Ca2Pt3Ag (R-3m)

This crystal was built from Ca2Pt3Cu (R-3m; itself a constructed crystal) by replacing Cu by Ag.

Method
Our DFT code relaxed the cell in r2SCAN, with our DFT code's soft PAW datasets, plane waves to 500 eV, Gaussian smearing of 0.1 eV. A copy was also relaxed with the hybrid HSE06 (our DFT code).

Computing times, on virtual CPUs of a shared AMD EPYC server
Method | k-points | One run
r2SCAN (our DFT code) | 8×8×8 | 45 s on 1 CPU
r2SCAN+SOC (our DFT code) | 8×8×8 | 1.7 min on 1 CPU
mBEEF (VASP) | 8×8×8 | not given
HSE06 (our DFT code) | 7×7×7 | 44 s on 6 CPUs
One run is the wall time to compute the 6-atom cell from scratch, at fixed geometry with those k-points, plus any analysis of its bands, orbitals and charges, which differs between methods.

The plasma energy is the unscreened one, from the bands' slopes on the Fermi surface, which was sampled on a fine grid of its own, and not on the k-mesh. It is not the plasmon's energy, which is shifted by transitions between bands. Among metals that have been measured, Drude fits to optical data mostly come within 10% of such values for simple and noble metals. They are up to about 40% lower for transition metals and their compounds, and lower still for strongly correlated ones. The mean over directions is a root mean square. Spin-orbit coupling can matter with Pt: in tests on metals with 5d elements, it lowered the plasma energy by 5% typically and 17% at most. The resistivity is only the part that phonons cause in a perfect, ordered crystal, by the Boltzmann equation with harmonic phonons and no thermal expansion. In tests, half of 74 compounds measured 1.1 to 2 times r2SCAN's value, or 1.2 to 2.1 times PBEsol's, in part from their defects. A quarter measured more, carbides often several times as much, and a few about a third less than was computed. Spin-orbit coupling is left out, and can matter with Pt: in tests with Ta, W, Re, Ir and Pt, leaving it out put the resistivity 4 to 36% low. The mean over directions is the inverse of the mean conductivity, and is near a polycrystal's value. HSE06 tends to make a metal's bands too wide and its moments too large, so a GGA is often nearer to measurement.

Structure
Trigonal, R-3m (No. 166, hexagonal axes), with a = 5.485 Å, c = 13.298 Å
Ca 6c (0, 0, 0.3775)
Ag 3a (0, 0, 0)
Pt 9d (0, 1/2, 1/2)

Properties
Property | Method and value
Formation energy (eV/atom) | r2SCAN gives −0.825, HSE06 gives −0.807
Volume per atom (Å³) | r2SCAN gives 19.25, HSE06 gives 19.42
Resistivity from phonons at 300 K (mean over directions), in μΩ cm | r2SCAN gives 20.7
Drude plasma energy (mean over directions), in eV | r2SCAN gives 4.46

It has no band gap in r2SCAN. It has none in HSE06 either.

Stability
At 0 K, r2SCAN finds no imaginary vibration in a supercell of 48 atoms.